Relaxed crystal structures

Ni2N (Pnnm), relaxed in r2SCAN:
{"group": "Pnnm", "cell": {"a": 4.203, "b": 4.859, "c": 2.778}, "sites": [["Ni", "4g", 0.2554, 0.3176, 0], ["N", "2a", 0, 0, 0]]}

Co2N (P4/mmm), relaxed in r2SCAN:
{"group": "P4/mmm", "cell": {"a": 2.779, "c": 3.665}, "sites": [["Co", "1a", 0, 0, 0], ["Co", "1d", 0.5, 0.5, 0.5], ["N", "1b", 0, 0, 0.5]]}

Co2N (Pnnm), no spin, relaxed in r2SCAN:
{"group": "Pnnm", "cell": {"a": 4.198, "b": 4.557, "c": 2.788}, "sites": [["Co", "4g", 0.2648, 0.3276, 0], ["N", "2a", 0, 0, 0]]}
